Relaxed point defects in SbCaLi (F-43m)

Each is one defect in a periodic cell, named by the atoms that it adds and removes. Nearby atoms may have rearranged, and its site needn't be the most stable one. Unless it was free, the lattice is the bulk crystal's, which may come from another functional.

Ca in place of one Sb atom (Ca17Li16Sb15, charge +2, atomic moments summing to 0.3 μB), loosely relaxed in r2SCAN:
48
Lattice="-6.6722 6.6722 -6.6722 6.6722 6.6722 -6.6722 -6.6722 -6.6722 -6.6722" pbc="T T T"
Ca -3.434 3.421 -16.756
Li -4.982 4.985 -14.989
Ca -6.68 3.325 -13.363
Sb -6.67 6.671 -13.389
Ca -9.813 0.038 -13.291
Sb -6.684 0.002 -13.329
Ca -3.554 -0.022 -13.294
Sb -3.299 3.306 -13.344
Ca -3.34 6.68 -13.348
Sb 0.003 6.65 -13.329
Ca -0.026 9.767 -13.326
Sb -3.335 9.999 -13.346
Li -8.373 4.962 -11.722
Li -5.031 1.725 -11.622
Li -1.703 5.035 -11.647
Li 1.705 8.298 -11.638
Ca -6.669 6.669 -10.306
Ca -3.236 3.253 -10.08
Sb -10.003 -0.002 -10.005
Ca -6.672 -0.006 -10.012
Sb -3.329 -0.001 -10.01
Sb 0.004 3.334 -10.007
Sb -6.675 3.369 -9.974
Sb -3.376 6.672 -9.981
Ca -0.003 6.663 -9.995
Sb -0.007 10.024 -10.026
Ca -3.409 -3.397 -9.94
Ca 0.009 0.011 -9.889
Ca -9.942 3.39 -9.943
Li -4.844 4.84 -8.506
Li 4.839 8.495 -8.502
Li -4.977 -1.64 -8.365
Li -8.369 1.627 -8.37
Li 1.658 4.971 -8.376
Li -1.658 8.373 -8.384
Li -1.693 1.684 -8.316
Ca -6.687 6.631 -6.783
Sb -3.326 -3.325 -6.674
Ca -3.336 -0.011 -6.677
Ca 0.005 3.345 -6.693
Sb -3.371 3.362 -6.672
Ca -6.635 -3.142 -6.641
Li 1.703 1.709 -5.05
Li -1.646 4.947 -4.96
Li -4.874 -4.874 -4.891
Li 4.853 4.863 -4.888
Sb -3.292 -0.001 -3.308
Sb -0.001 3.293 -3.295

One interstitial Li atom (Ca36Li37Sb36, charge +1), relaxed in r2SCAN:
109
Lattice="0 -6.6722 13.3444 13.3444 0 6.6722 -6.6722 13.3444 0" pbc="T T T"
Ca -3.321 6.693 0.025
Li 1.668 1.675 1.68
Li -1.658 5.008 1.67
Ca -0.019 0.014 3.329
Sb 0.011 3.35 3.329
Ca 3.362 3.331 3.325
Ca -0.009 6.695 3.332
Sb -0.006 10.013 3.338
Sb 3.323 0.01 3.355
Sb -3.329 6.666 3.354
Ca -3.355 10.025 3.365
Li 1.745 5.08 4.932
Li 1.642 -1.645 5.037
Li 5.022 1.679 5.005
Li -1.673 8.352 5.003
Li 5.007 8.356 4.997
Li 1.664 11.679 4.999
Li -1.669 1.672 5.06
Ca 0.13 3.464 6.549
Sb -0.03 0.034 6.703
Ca 3.358 0.022 6.684
Sb 6.675 0.008 6.668
Ca 10.002 0.001 6.662
Sb 13.324 0.018 6.694
Sb -3.308 3.309 6.701
Sb 3.358 3.35 6.662
Ca 6.702 3.356 6.654
Sb 10.016 3.353 6.661
Ca -3.321 6.689 6.688
Sb 0.007 6.688 6.661
Ca 3.365 6.687 6.681
Sb 6.69 6.684 6.664
Sb -3.35 10.021 6.68
Ca 0 10.018 6.665
Sb 3.336 10.011 6.672
Ca 6.658 9.998 6.7
Li 5.002 -1.674 8.336
Li -1.668 1.671 8.339
Li 1.616 1.666 8.342
Li 8.34 1.672 8.326
Li -1.674 4.946 8.338
Li 5.028 5.004 8.334
Li -5.01 8.336 8.35
Li 1.662 8.336 8.322
Li 4.987 11.682 8.342
Li 8.339 8.343 8.364
Sb 0.007 -3.349 10.017
Ca 3.348 -3.348 9.996
Sb 3.35 -0.008 10.014
Ca 6.67 0.01 9.985
Sb 9.998 -0.005 9.994
Sb -0.031 3.306 9.977
Ca 3.363 3.321 9.986
Sb 6.69 3.331 10.016
Ca 10.026 3.322 9.99
Sb -3.348 6.68 10.017
Ca -0.014 6.679 9.987
Sb 3.329 6.655 9.997
Ca 6.692 6.653 10.026
Sb -0.016 9.988 9.988
Ca 3.347 9.979 9.993
Sb 6.662 10.018 10.026
Ca 0.124 -0.123 10.132
Ca -3.463 3.458 10.137
Li 8.269 -1.747 11.598
Li -1.667 1.664 11.625
Li 1.644 4.968 11.648
Li 1.739 -1.741 11.746
Li 5.007 1.656 11.67
Li 8.363 4.979 11.699
Li -1.677 8.325 11.675
Li 4.999 8.314 11.674
Li -5.081 5.074 11.753
Ca 9.887 -0.13 13.215
Ca 6.664 -3.362 13.349
Sb 9.999 -3.358 13.331
Sb 6.666 -0.009 13.332
Sb 3.325 3.33 13.329
Ca 3.319 6.642 13.324
Sb -0.01 6.654 13.332
Sb 3.352 -3.351 13.361
Ca -0.011 -3.348 13.356
Sb 0.009 -0.005 13.358
Ca 3.349 0.011 13.355
Sb -3.348 3.346 13.368
Ca -0.021 3.324 13.365
Ca 6.655 3.319 13.358
Ca -3.33 6.682 13.369
Sb 6.68 6.655 13.351
Ca 6.652 9.982 13.358
Li 8.342 -5.024 14.999
Li 5.018 -1.669 15.003
Li 11.679 -1.618 15.012
Li 1.673 1.669 15.009
Li 8.398 1.668 15.005
Li -1.681 5 15.03
Li 4.99 5.003 15.006
Sb 10.039 0.033 16.649
Ca 6.671 -6.671 16.678
Ca 10.021 -3.357 16.657
Sb 6.692 -3.321 16.671
Sb 3.358 0.021 16.664
Ca 6.667 0.02 16.664
Ca 3.328 3.343 16.679
Sb 6.658 3.35 16.687
Sb 3.332 6.672 16.674
Ca 6.65 6.675 16.67
Li 8.373 -1.643 18.324
Li 11.673 -5.003 18.352

One Li vacancy (Ca36Li35Sb36, charge -1), relaxed in r2SCAN:
107
Lattice="0 -6.6722 13.3444 13.3444 0 6.6722 -6.6722 13.3444 0" pbc="T T T"
Ca -3.332 6.668 0.009
Li -1.639 4.972 1.618
Ca 0.21 0.212 3.123
Ca 3.127 3.128 3.124
Sb -3.339 6.673 3.337
Ca -0.009 6.672 3.345
Ca -3.328 10.007 3.343
Sb 0.002 10.007 3.333
Ca 0.002 13.337 3.341
Sb 3.401 -0.065 3.4
Sb -0.067 3.403 3.404
Li 1.619 -1.638 4.972
Li -1.636 1.621 4.973
Li 4.973 1.715 4.971
Li 1.711 4.97 4.973
Li -1.671 8.338 5.01
Li 4.998 8.319 4.993
Li 1.67 11.667 4.999
Ca 0.014 -3.33 6.67
Sb 0.008 0.011 6.657
Ca 3.345 -0.007 6.671
Sb 6.676 0.003 6.673
Ca 10.009 -0.01 6.66
Sb -3.339 3.338 6.679
Sb 3.326 3.331 6.653
Ca 6.673 3.322 6.664
Sb 10.024 3.329 6.68
Ca -0.014 3.351 6.678
Ca -3.34 6.676 6.686
Sb -0.001 6.677 6.681
Ca 3.324 6.66 6.662
Sb 6.67 6.667 6.667
Sb -3.336 10.009 6.675
Ca 0.004 10.006 6.674
Sb 3.337 9.999 6.67
Ca 6.658 9.999 6.657
Li 5.011 -1.666 8.34
Li 1.664 1.667 8.325
Li 8.354 1.669 8.336
Li 5.001 4.998 8.328
Li 1.67 8.337 8.339
Li 8.34 8.351 8.336
Li -1.678 5.009 8.357
Li -5.008 8.34 8.353
Li 5.038 11.705 8.382
Sb 0.009 -3.343 10.024
Ca 3.346 -3.327 10.007
Sb 6.682 -3.334 10.006
Ca 0.012 -0.003 10.01
Sb 3.338 0.004 10.007
Ca 6.688 0.005 10.004
Sb 10.03 0.013 9.996
Ca -3.345 3.339 10.023
Sb -0.005 3.34 10.014
Ca 3.327 3.337 9.997
Sb 6.67 3.342 10.006
Ca 10.009 3.346 10.018
Sb -3.349 6.681 10.031
Ca -0.009 6.686 10.017
Sb 3.335 6.675 10.005
Ca 6.672 6.682 9.998
Ca 3.349 10.017 9.992
Sb 6.679 10.027 9.998
Li 1.619 -1.699 11.705
Li 8.359 -1.661 11.667
Li -1.668 1.664 11.682
Li 5.006 1.673 11.667
Li -4.96 5.031 11.709
Li 1.656 5.006 11.678
Li 8.334 5.01 11.677
Li -1.698 8.295 11.707
Li 5.008 8.349 11.671
Sb 3.406 -3.267 13.277
Ca 6.681 -3.322 13.327
Sb 10.016 -3.329 13.341
Ca 3.349 -0.001 13.332
Sb 6.682 0.006 13.344
Ca 10.024 0.01 13.339
Sb 3.335 3.341 13.34
Ca 6.676 3.333 13.346
Ca 3.327 6.682 13.342
Sb 6.668 6.675 13.341
Sb 0.008 -0.015 13.351
Ca -0.005 3.335 13.357
Sb -3.345 3.352 13.352
Sb -0.018 6.684 13.352
Ca 0.215 -3.549 13.558
Ca -3.546 6.885 13.554
Li 8.328 -5.002 15.01
Li 11.684 -1.67 15.013
Li 1.667 1.651 15.007
Li 8.343 1.664 15.015
Li -1.7 5.033 14.962
Li 4.996 5 15.005
Li 4.977 -1.702 15.056
Sb 6.658 -3.343 16.669
Ca 10.013 -3.347 16.681
Sb 3.326 -0.022 16.668
Ca 6.671 -0.018 16.67
Sb 10.01 0 16.681
Ca 3.334 3.321 16.674
Sb 6.67 3.329 16.677
Sb 3.337 6.673 16.676
Ca 6.661 6.661 16.679
Li 8.344 -1.678 18.348
Li 11.707 -4.956 18.377
Sb 6.605 6.604 19.949

One Ca vacancy (Ca35Li36Sb36, charge -2), relaxed in r2SCAN:
107
Lattice="0 -6.6722 13.3444 13.3444 0 6.6722 -6.6722 13.3444 0" pbc="T T T"
Li -1.623 5.018 1.652
Li 2.242 2.239 2.237
Ca 0.09 0.092 3.189
Sb 3.336 -0.073 3.332
Sb -0.069 3.341 3.335
Sb -3.329 6.678 3.331
Ca -3.335 10.008 3.324
Sb 0 10.01 3.337
Ca 6.59 0.085 3.466
Ca 0.093 6.588 3.477
Li 4.438 2.235 4.433
Li 2.247 4.429 4.428
Li 1.661 -1.624 5.005
Li -1.612 1.664 5.008
Li 5.018 8.288 5.006
Li -1.668 8.35 4.991
Li 1.671 11.665 4.988
Ca 3.473 0.088 6.588
Ca 6.595 3.206 6.583
Ca 0.091 3.482 6.585
Ca 3.198 6.587 6.58
Sb 6.662 6.653 6.648
Ca 6.661 9.978 6.649
Ca 0.012 -3.308 6.659
Sb 0.028 0.027 6.655
Sb 6.724 -0.045 6.719
Ca 10.014 -0.01 6.666
Sb 3.337 3.341 6.746
Sb 10.015 3.337 6.663
Sb -3.315 3.352 6.674
Ca -3.336 6.685 6.678
Sb -0.055 6.728 6.739
Sb -3.338 10.026 6.669
Ca 0.004 10.009 6.683
Sb 3.341 9.985 6.67
Li 4.995 -1.666 8.349
Li 1.659 1.661 8.301
Li 8.355 1.681 8.335
Li 5.014 5.017 8.294
Li -5.01 8.348 8.34
Li 1.677 8.339 8.349
Li 8.339 8.33 8.321
Li 5.011 11.665 8.338
Li -1.669 4.999 8.351
Sb 0.003 -3.328 10.009
Ca 3.336 -3.332 10.016
Sb 6.679 -3.329 10.034
Ca 0.027 0.005 10.008
Sb 3.343 0.009 10.012
Ca 6.689 0.006 10.007
Sb 10.039 0 10.002
Ca -3.324 3.33 10.014
Sb -0.001 3.346 10.009
Ca 3.333 3.342 10.008
Sb 6.676 3.349 9.993
Ca 10.022 3.342 10.002
Sb -3.345 6.671 10.022
Ca -0.015 6.693 10.036
Sb 3.33 6.679 10.006
Ca 6.667 6.668 9.982
Ca 3.342 10.011 10.004
Sb 6.675 10.012 9.996
Li 1.66 -1.653 11.716
Li 8.356 -1.671 11.674
Li -1.653 1.659 11.685
Li 4.997 1.674 11.666
Li -4.996 4.993 11.67
Li 1.654 5.011 11.683
Li 8.348 5.015 11.668
Li -1.659 8.333 11.727
Li 5.006 8.344 11.671
Sb 3.338 -3.334 13.273
Sb 10.013 -3.321 13.34
Ca 10.044 0.024 13.324
Sb 6.746 0.065 13.29
Sb -3.339 3.337 13.337
Sb 3.337 3.337 13.341
Ca 6.685 3.345 13.332
Ca 3.316 6.685 13.347
Sb 6.668 6.687 13.333
Ca 0.089 -3.473 13.43
Ca 6.585 -3.185 13.429
Ca 3.484 -0.087 13.43
Sb 0.017 -0.01 13.356
Ca 0.004 3.335 13.365
Sb -0.019 6.691 13.365
Ca -3.471 6.758 13.429
Li 8.299 -5.007 14.996
Li 11.691 -1.649 15.002
Li 1.656 1.625 14.997
Li 8.356 1.673 15.016
Li -1.655 5.041 14.998
Li 5.001 5.003 14.999
Li 4.428 -2.247 15.59
Ca 6.591 -0.086 16.535
Sb 6.751 -3.33 16.676
Ca 10.015 -3.324 16.672
Sb 10.017 0.01 16.673
Sb 3.34 0.073 16.676
Ca 3.339 3.327 16.673
Sb 6.676 3.326 16.667
Sb 3.326 6.676 16.67
Ca 6.666 6.667 16.672
Li 11.672 -4.992 18.34
Li 8.308 -1.654 18.354
Ca 10.017 -0.021 20.011
Sb 6.626 6.608 19.956
